Relaxed crystal structures

BaPt3P2 (C2/m), relaxed in r2SCAN:
{"group": "C2/m", "cell": {"a": 12.245, "b": 4.625, "c": 4.607, "beta": 111.21}, "sites": [["Ba", "2a", 0, 0, 0], ["Pt", "2d", 0, 0.5, 0.5], ["Pt", "4i", 0.2435, 0, 0.6759], ["P", "4i", 0.2997, 0, 0.2249]]}

BaZrP2 (R-3m), relaxed in r2SCAN:
{"group": "R-3m", "cell": {"a": 3.993, "c": 21.732}, "sites": [["Ba", "3a", 0, 0, 0], ["Zr", "3b", 0, 0, 0.5], ["P", "6c", 0, 0, 0.2324]]}

BaZrP2 (R-3m), relaxed in PBEsol:
{"group": "R-3m", "cell": {"a": 3.918, "c": 21.521}, "sites": [["Ba", "3a", 0, 0, 0], ["Zr", "3b", 0, 0, 0.5], ["P", "6c", 0, 0, 0.233]]}

BaUP2 (R-3m), relaxed in r2SCAN:
{"group": "R-3m", "cell": {"a": 4.244, "c": 21.824}, "sites": [["Ba", "3a", 0, 0, 0], ["U", "3b", 0, 0, 0.5], ["P", "6c", 0, 0, 0.2334]]}

Ba2TaP3 (Cmcm), relaxed in r2SCAN:
{"group": "Cmcm", "cell": {"a": 12.154, "b": 8.722, "c": 6.177}, "sites": [["Ba", "8g", 0.1545, 0.1689, 0.25], ["Ta", "4c", 0, 0.5821, 0.25], ["P", "4c", 0, 0.853, 0.25], ["P", "8e", 0.352, 0, 0]]}

Ba2TaP3 (Pnma), relaxed in r2SCAN:
{"group": "Pnma", "cell": {"a": 12.511, "b": 4.313, "c": 13.302}, "sites": [["Ba", "4c", 0.1643, 0.25, 0.4761], ["Ba", "4c", 0.5146, 0.25, 0.6682], ["Ta", "4c", 0.2534, 0.25, 0.1959], ["P", "4c", 0.1456, 0.25, 0.0546], ["P", "4c", 0.43, 0.25, 0.1429], ["P", "4c", 0.2777, 0.25, 0.7824]]}

BaTiP2 (P4/nmm), relaxed in r2SCAN:
{"group": "P4/nmm", "origin": 2, "cell": {"a": 4.732, "c": 9.161}, "sites": [["Ba", "2c", 0.25, 0.25, 0.1848], ["Ti", "2c", 0.25, 0.25, 0.5818], ["P", "2c", 0.25, 0.25, 0.8295], ["P", "2b", 0.75, 0.25, 0.5]]}

BaTiP2 (R-3m), relaxed in r2SCAN:
{"group": "R-3m", "cell": {"a": 3.857, "c": 21.225}, "sites": [["Ba", "3a", 0, 0, 0], ["Ti", "3b", 0, 0, 0.5], ["P", "6c", 0, 0, 0.228]]}

Ba2WP3 (C2/m), relaxed in r2SCAN:
{"group": "C2/m", "cell": {"a": 8.637, "b": 11.749, "c": 6.354, "beta": 91.51}, "sites": [["Ba", "8j", 0.1725, 0.1598, 0.2603], ["W", "4i", 0.5894, 0, 0.2115], ["P", "4i", 0.854, 0, 0.2336], ["P", "4g", 0, 0.3453, 0], ["P", "4h", 0, 0.3765, 0.5]]}

BaZrP2 (P4/nmm), relaxed in r2SCAN:
{"group": "P4/nmm", "origin": 2, "cell": {"a": 4.92, "c": 9.523}, "sites": [["Ba", "2c", 0.25, 0.25, 0.1751], ["Zr", "2c", 0.25, 0.25, 0.5857], ["P", "2c", 0.25, 0.25, 0.8391], ["P", "2b", 0.75, 0.25, 0.5]]}

BaZrP2 (Pmmn), relaxed in r2SCAN:
{"group": "Pmmn", "origin": 2, "cell": {"a": 5.147, "b": 4.522, "c": 9.713}, "sites": [["Ba", "2a", 0.25, 0.25, 0.1673], ["Zr", "2a", 0.25, 0.25, 0.5834], ["P", "2a", 0.25, 0.25, 0.8347], ["P", "2b", 0.25, 0.75, 0.449]]}

BaZrP2 (I4/mcm), relaxed in r2SCAN:
{"group": "I4/mcm", "cell": {"a": 7.889, "c": 7.047}, "sites": [["Ba", "4a", 0, 0, 0.25], ["Zr", "4b", 0, 0.5, 0.25], ["P", "8h", 0.1658, 0.6658, 0]]}

BaZrP2 (P63/mmc), relaxed in r2SCAN:
{"group": "P6_3/mmc", "cell": {"a": 3.977, "c": 14.478}, "sites": [["Ba", "2d", "1/3", "2/3", 0.75], ["Zr", "2a", 0, 0, 0], ["P", "4f", "1/3", "2/3", 0.0989]]}

BaThP2 (P63/mmc), relaxed in r2SCAN:
{"group": "P6_3/mmc", "cell": {"a": 4.313, "c": 14.832}, "sites": [["Ba", "2d", "1/3", "2/3", 0.75], ["Th", "2a", 0, 0, 0], ["P", "4f", "1/3", "2/3", 0.1053]]}
